Relaxed structures from a DFT study of MoCl4 adsorbed on Mo(110) precovered with 10.7 NH per nm²

They can include metastable forms and reference structures, such as a clean host or a free molecule. Learned potentials proposed many of the starting structures, and made any amorphous part.

A slab (Cl4H12Mo65N12), relaxed in rev-vdW-DF2 with the first 32 atoms held:
93
Lattice="10.9074 0 0 -3.6358 10.2836 0 0 0 25" pbc="T T F"
Mo 0 0 6
Mo 2.727 0 6
Mo 5.454 0 6
Mo 8.181 0 6
Mo -0.909 2.571 6
Mo 1.818 2.571 6
Mo 4.545 2.571 6
Mo 7.272 2.571 6
Mo -1.818 5.142 6
Mo 0.909 5.142 6
Mo 3.636 5.142 6
Mo 6.363 5.142 6
Mo -2.727 7.713 6
Mo 0 7.713 6
Mo 2.727 7.713 6
Mo 5.454 7.713 6
Mo 0.909 1.285 8.226
Mo 3.636 1.285 8.226
Mo 6.363 1.285 8.226
Mo 9.089 1.285 8.226
Mo 0 3.856 8.226
Mo 2.727 3.856 8.226
Mo 5.454 3.856 8.226
Mo 8.181 3.856 8.226
Mo -0.909 6.427 8.226
Mo 1.818 6.427 8.226
Mo 4.545 6.427 8.226
Mo 7.272 6.427 8.226
Mo -1.818 8.998 8.226
Mo 0.909 8.998 8.226
Mo 3.636 8.998 8.226
Mo 6.363 8.998 8.226
Mo 5.418 0.015 10.443
Mo 8.163 0.072 10.431
Mo 7.246 2.647 10.418
Mo -1.813 5.149 10.444
Mo 6.347 5.219 10.436
Mo 5.422 7.785 10.44
Mo 0.005 0.004 10.461
Mo 1.835 2.527 10.466
Mo -0.894 2.575 10.472
Mo 4.486 2.603 10.478
Mo 0.924 5.108 10.486
Mo 3.585 5.176 10.468
Mo -2.725 7.724 10.468
Mo 0.02 7.668 10.481
Mo 2.673 7.738 10.476
Mo -0.877 10.242 10.484
Mo 6.247 1.662 12.609
Mo 5.316 4.291 12.639
Mo 3.51 9.393 12.648
Mo 8.979 1.37 12.733
Mo -0.048 3.672 12.684
Mo 8.05 3.935 12.717
Mo -0.967 6.203 12.721
Mo 7.176 6.531 12.736
Mo 4.4 6.829 12.661
Mo -1.849 8.814 12.72
Mo 3.707 0.895 12.77
Mo 0.91 1.112 12.789
Mo 2.799 3.421 12.787
Mo 1.881 5.984 12.847
Mo 6.26 9.095 12.755
Mo 0.913 8.609 12.861
N 5.492 0.023 13.719
N 4.675 2.598 13.656
N 2.795 7.721 13.723
N 3.664 5.127 13.756
N -1.342 4.584 13.944
N -0.443 2.086 13.954
N 7.654 2.324 13.962
N 6.759 4.903 13.967
N 5.853 7.475 13.985
N -3.155 9.767 13.969
N 4.935 10.043 13.997
N -2.093 7.262 14.101
H 4.666 2.577 14.686
Cl 2.304 1.776 14.826
H 3.684 5.139 14.788
H 2.81 7.769 14.756
H 1.887 10.271 14.753
H 8.208 7.217 14.933
Mo -0.207 7.694 14.946
H -0.481 2.138 14.979
H 7.606 2.328 14.987
H -1.355 4.578 14.971
H 6.723 4.917 14.994
H 5.781 7.497 15.01
H -3.094 9.753 14.998
H 4.908 10.074 15.023
Cl 1.091 5.681 15.33
Cl 1.493 8.67 16.386
Cl -1.644 8.796 16.531

A slab (Cl4H12Mo65N12), relaxed in rev-vdW-DF2 with the first 32 atoms held:
93
Lattice="10.9074 0 0 -3.6358 10.2836 0 0 0 25" pbc="T T F"
Mo 0 0 6
Mo 2.727 0 6
Mo 5.454 0 6
Mo 8.181 0 6
Mo -0.909 2.571 6
Mo 1.818 2.571 6
Mo 4.545 2.571 6
Mo 7.272 2.571 6
Mo -1.818 5.142 6
Mo 0.909 5.142 6
Mo 3.636 5.142 6
Mo 6.363 5.142 6
Mo -2.727 7.713 6
Mo 0 7.713 6
Mo 2.727 7.713 6
Mo 5.454 7.713 6
Mo 0.909 1.285 8.226
Mo 3.636 1.285 8.226
Mo 6.363 1.285 8.226
Mo 9.089 1.285 8.226
Mo 0 3.856 8.226
Mo 2.727 3.856 8.226
Mo 5.454 3.856 8.226
Mo 8.181 3.856 8.226
Mo -0.909 6.427 8.226
Mo 1.818 6.427 8.226
Mo 4.545 6.427 8.226
Mo 7.272 6.427 8.226
Mo -1.818 8.998 8.226
Mo 0.909 8.998 8.226
Mo 3.636 8.998 8.226
Mo 6.363 8.998 8.226
Mo 2.683 0.028 10.448
Mo 8.165 0.027 10.44
Mo 9.085 5.135 10.431
Mo 6.346 5.151 10.447
Mo -0.069 7.702 10.425
Mo 2.666 7.709 10.44
Mo 8.109 7.689 10.42
Mo 5.421 0.029 10.488
Mo 10.859 0.03 10.451
Mo -0.871 2.582 10.467
Mo 1.86 2.553 10.491
Mo 7.317 2.565 10.483
Mo 0.909 5.139 10.458
Mo 3.643 5.151 10.454
Mo 5.397 7.729 10.466
Mo 4.59 2.562 10.553
Mo -2.185 8.938 12.606
Mo 0.502 8.937 12.645
Mo 3.275 8.947 12.639
Mo 6.038 9.009 12.609
Mo 0.112 3.995 12.686
Mo 8.267 3.976 12.67
Mo -1.034 6.494 12.702
Mo 1.302 1.296 12.812
Mo 6.782 1.307 12.821
Mo 9.413 1.487 12.805
Mo 2.804 3.924 12.75
Mo 5.563 3.907 12.751
Mo 4.439 6.437 12.775
Mo 1.699 6.489 12.75
Mo 7.145 6.497 12.771
Mo 4.057 1.306 12.958
N 1.871 10.097 13.735
N 4.644 10.212 13.709
N -0.917 10.111 13.758
N 5.475 2.335 14.039
N 2.667 2.368 14.031
N -1.189 4.792 14.019
N 1.483 4.827 13.974
N 4.225 4.804 13.997
N -2.369 7.446 13.965
N 0.351 7.382 13.992
N 3.099 7.391 13.996
N 5.823 7.47 13.969
H 4.648 10.192 14.742
H -0.955 10.071 14.787
H 1.916 10.093 14.764
Mo 9.102 3.017 14.93
Cl 7.085 4.708 14.878
H -1.049 5.347 14.882
Cl -0.117 1.202 14.977
H 2.52 2.427 15.047
H 1.346 4.789 14.995
H 4.164 4.77 15.021
H 0.312 7.393 15.018
H 3.051 7.42 15.021
H -2.41 7.489 14.991
H 5.772 7.535 14.993
H 5.531 2.432 15.062
Cl 7.788 1.709 16.411
Cl -0.385 3.994 16.695

A slab (Cl4H12Mo65N12), relaxed in rev-vdW-DF2 with the first 32 atoms held:
93
Lattice="10.9074 0 0 -3.6358 10.2836 0 0 0 25" pbc="T T F"
Mo 0 0 6
Mo 2.727 0 6
Mo 5.454 0 6
Mo 8.181 0 6
Mo -0.909 2.571 6
Mo 1.818 2.571 6
Mo 4.545 2.571 6
Mo 7.272 2.571 6
Mo -1.818 5.142 6
Mo 0.909 5.142 6
Mo 3.636 5.142 6
Mo 6.363 5.142 6
Mo -2.727 7.713 6
Mo 0 7.713 6
Mo 2.727 7.713 6
Mo 5.454 7.713 6
Mo 0.909 1.285 8.226
Mo 3.636 1.285 8.226
Mo 6.363 1.285 8.226
Mo 9.089 1.285 8.226
Mo 0 3.856 8.226
Mo 2.727 3.856 8.226
Mo 5.454 3.856 8.226
Mo 8.181 3.856 8.226
Mo -0.909 6.427 8.226
Mo 1.818 6.427 8.226
Mo 4.545 6.427 8.226
Mo 7.272 6.427 8.226
Mo -1.818 8.998 8.226
Mo 0.909 8.998 8.226
Mo 3.636 8.998 8.226
Mo 6.363 8.998 8.226
Mo 8.168 0.014 10.434
Mo 10.878 0.019 10.439
Mo -0.861 2.587 10.436
Mo 9.087 5.141 10.443
Mo 3.641 5.151 10.449
Mo 6.348 5.159 10.433
Mo -0.073 7.7 10.431
Mo 2.656 7.711 10.43
Mo 5.391 7.705 10.428
Mo 8.103 7.713 10.437
Mo 2.68 0.043 10.497
Mo 5.426 0.035 10.488
Mo 4.585 2.579 10.544
Mo 7.319 2.573 10.461
Mo 0.907 5.129 10.454
Mo 1.862 2.558 10.558
Mo 8.303 3.897 12.617
Mo 3.256 8.935 12.638
Mo 5.952 8.971 12.635
Mo 9.477 1.338 12.667
Mo 5.582 3.905 12.725
Mo 2.827 3.995 12.742
Mo -1.01 6.529 12.68
Mo 1.701 6.486 12.731
Mo -2.23 9.016 12.662
Mo 0.498 8.963 12.65
Mo 6.793 1.299 12.761
Mo 0.018 3.977 12.771
Mo 4.448 6.45 12.765
Mo 7.192 6.489 12.761
Mo 4.118 1.327 12.933
Mo 1.365 1.427 13.009
N 1.873 10.111 13.726
N 4.58 10.243 13.7
N 7.267 10.265 13.685
N -0.864 10.145 13.799
N 2.841 2.446 14.028
N 5.554 2.356 14.027
N 4.273 4.825 13.997
N 1.455 4.852 13.975
N -2.323 7.434 13.959
N 0.355 7.401 13.968
N 3.094 7.39 13.99
N 5.842 7.429 13.987
H 4.62 10.271 14.732
H 7.207 10.269 14.715
Cl 7.224 4.819 14.75
H -0.861 10.082 14.827
H 1.927 10.129 14.754
Mo 9.393 3.582 14.924
H 5.597 2.456 15.05
H 2.781 2.559 15.045
H 4.232 4.781 15.023
H 1.396 4.909 14.999
H 0.262 7.333 14.989
H -2.295 7.404 14.987
H 3.035 7.41 15.015
H 5.825 7.452 15.014
Cl 0.438 2.233 15.537
Cl 8.151 1.92 16.102
Cl -0.729 5.342 16.289

A slab (Cl4H12Mo65N12, net moment 0.7 μB), relaxed in rev-vdW-DF2 with the first 32 atoms held:
93
Lattice="10.9074 0 0 -3.6358 10.2836 0 0 0 25" pbc="T T F"
Mo 0 0 6
Mo 2.727 0 6
Mo 5.454 0 6
Mo 8.181 0 6
Mo -0.909 2.571 6
Mo 1.818 2.571 6
Mo 4.545 2.571 6
Mo 7.272 2.571 6
Mo -1.818 5.142 6
Mo 0.909 5.142 6
Mo 3.636 5.142 6
Mo 6.363 5.142 6
Mo -2.727 7.713 6
Mo 0 7.713 6
Mo 2.727 7.713 6
Mo 5.454 7.713 6
Mo 0.909 1.285 8.226
Mo 3.636 1.285 8.226
Mo 6.363 1.285 8.226
Mo 9.089 1.285 8.226
Mo 0 3.856 8.226
Mo 2.727 3.856 8.226
Mo 5.454 3.856 8.226
Mo 8.181 3.856 8.226
Mo -0.909 6.427 8.226
Mo 1.818 6.427 8.226
Mo 4.545 6.427 8.226
Mo 7.272 6.427 8.226
Mo -1.818 8.998 8.226
Mo 0.909 8.998 8.226
Mo 3.636 8.998 8.226
Mo 6.363 8.998 8.226
Mo 5.46 0.003 10.441
Mo 2.714 0.078 10.416
Mo 1.797 2.642 10.439
Mo 9.07 5.13 10.443
Mo 0.893 5.204 10.439
Mo 3.613 5.15 10.426
Mo 2.72 7.705 10.446
Mo -0.019 7.775 10.407
Mo 10.849 0.038 10.478
Mo 7.297 2.517 10.502
Mo 4.556 2.581 10.462
Mo 9.96 2.613 10.456
Mo 6.376 5.085 10.468
Mo 8.131 7.728 10.483
Mo 4.551 10.246 10.517
Mo 5.466 7.664 10.552
Mo 5.435 3.732 12.586
Mo -0.967 6.821 12.606
Mo -1.928 9.406 12.621
Mo 3.51 1.34 12.704
Mo 0.728 1.69 12.654
Mo -0.123 4.235 12.664
Mo 7.416 6.069 12.73
Mo 4.569 6.309 12.703
Mo 3.546 8.861 12.741
Mo 0.805 9.068 12.712
Mo 9.092 0.829 12.829
Mo 6.194 1.187 12.809
Mo 2.651 3.898 12.756
Mo 1.786 6.493 12.758
Mo 8.21 3.484 12.861
Mo 6.454 8.547 12.966
N 0.128 0.014 13.726
N -1.712 5.189 13.701
N -2.54 7.745 13.708
N 9.97 2.545 13.76
N 2.191 2.275 13.95
N -0.521 10.023 13.948
N 1.324 4.863 13.982
N 5.999 6.816 14.049
N 3.269 7.2 13.994
N 0.437 7.458 13.975
N 4.986 9.506 14.038
N 2.24 9.781 13.995
H -1.66 5.224 14.729
H -2.522 7.69 14.736
H 0.104 0.068 14.755
H 9.999 2.542 14.793
Cl 4.333 4.241 14.799
H 2.234 2.259 14.979
H 1.297 4.862 15.009
H 3.298 7.256 15.019
H 0.398 7.512 14.999
H 4.791 9.63 15.044
H 2.234 9.702 15.018
H -0.497 10.124 14.971
Mo 5.816 2.232 15.053
H 5.883 6.759 15.069
Cl 7.508 3.82 15.457
Cl 7.257 0.842 16.397
Cl 4.064 1.403 16.445

A slab (H12Mo64N12), relaxed in rev-vdW-DF2 with the first 32 atoms held:
88
Lattice="10.9074 0 0 -3.6358 10.2836 0 0 0 25" pbc="T T F"
Mo 0 0 6
Mo 2.727 0 6
Mo 5.454 0 6
Mo 8.181 0 6
Mo -0.909 2.571 6
Mo 1.818 2.571 6
Mo 4.545 2.571 6
Mo 7.272 2.571 6
Mo -1.818 5.142 6
Mo 0.909 5.142 6
Mo 3.636 5.142 6
Mo 6.363 5.142 6
Mo -2.727 7.713 6
Mo 0 7.713 6
Mo 2.727 7.713 6
Mo 5.454 7.713 6
Mo 0.909 1.285 8.226
Mo 3.636 1.285 8.226
Mo 6.363 1.285 8.226
Mo 9.089 1.285 8.226
Mo 0 3.856 8.226
Mo 2.727 3.856 8.226
Mo 5.454 3.856 8.226
Mo 8.181 3.856 8.226
Mo -0.909 6.427 8.226
Mo 1.818 6.427 8.226
Mo 4.545 6.427 8.226
Mo 7.272 6.427 8.226
Mo -1.818 8.998 8.226
Mo 0.909 8.998 8.226
Mo 3.636 8.998 8.226
Mo 6.363 8.998 8.226
Mo 8.166 0.028 10.44
Mo 10.87 0.018 10.424
Mo -0.859 2.585 10.433
Mo 7.29 2.574 10.435
Mo 6.339 5.151 10.42
Mo -0.07 7.703 10.429
Mo 8.108 7.694 10.431
Mo 2.685 0.027 10.46
Mo 5.429 0.034 10.498
Mo 1.859 2.56 10.505
Mo 0.902 5.138 10.491
Mo 9.069 5.122 10.473
Mo 3.627 5.155 10.457
Mo 2.666 7.722 10.451
Mo 5.385 7.737 10.456
Mo 4.583 2.566 10.563
Mo 9.396 1.461 12.637
Mo -2.212 8.974 12.615
Mo 6.044 9.049 12.644
Mo 5.594 3.899 12.712
Mo 0.08 3.972 12.736
Mo 8.264 3.961 12.66
Mo -1.025 6.503 12.746
Mo 7.161 6.492 12.679
Mo 0.499 8.943 12.657
Mo 3.296 8.96 12.664
Mo 6.74 1.312 12.757
Mo 1.255 1.367 12.768
Mo 2.808 3.953 12.759
Mo 4.466 6.439 12.766
Mo 1.707 6.5 12.773
Mo 4.046 1.339 12.974
N -0.936 10.139 13.743
N 1.858 10.109 13.741
N 8.299 0.019 13.752
N 5.868 7.432 13.946
N 2.623 2.381 14.048
N -1.318 4.816 13.982
N 1.46 4.83 14.001
N 4.297 4.805 13.999
N -2.393 7.415 13.95
N 0.354 7.399 14.023
N 3.125 7.394 14.009
N 5.547 2.389 14.067
H 8.333 -0.001 14.781
H -0.975 10.123 14.772
H 1.909 10.114 14.771
H 4.238 4.772 15.024
H -1.346 4.883 15.006
H 1.407 4.865 15.026
H 0.325 7.416 15.05
H 3.092 7.412 15.035
H -2.477 7.464 14.972
H 5.869 7.464 14.972
H 2.51 2.508 15.062
H 5.506 2.497 15.087
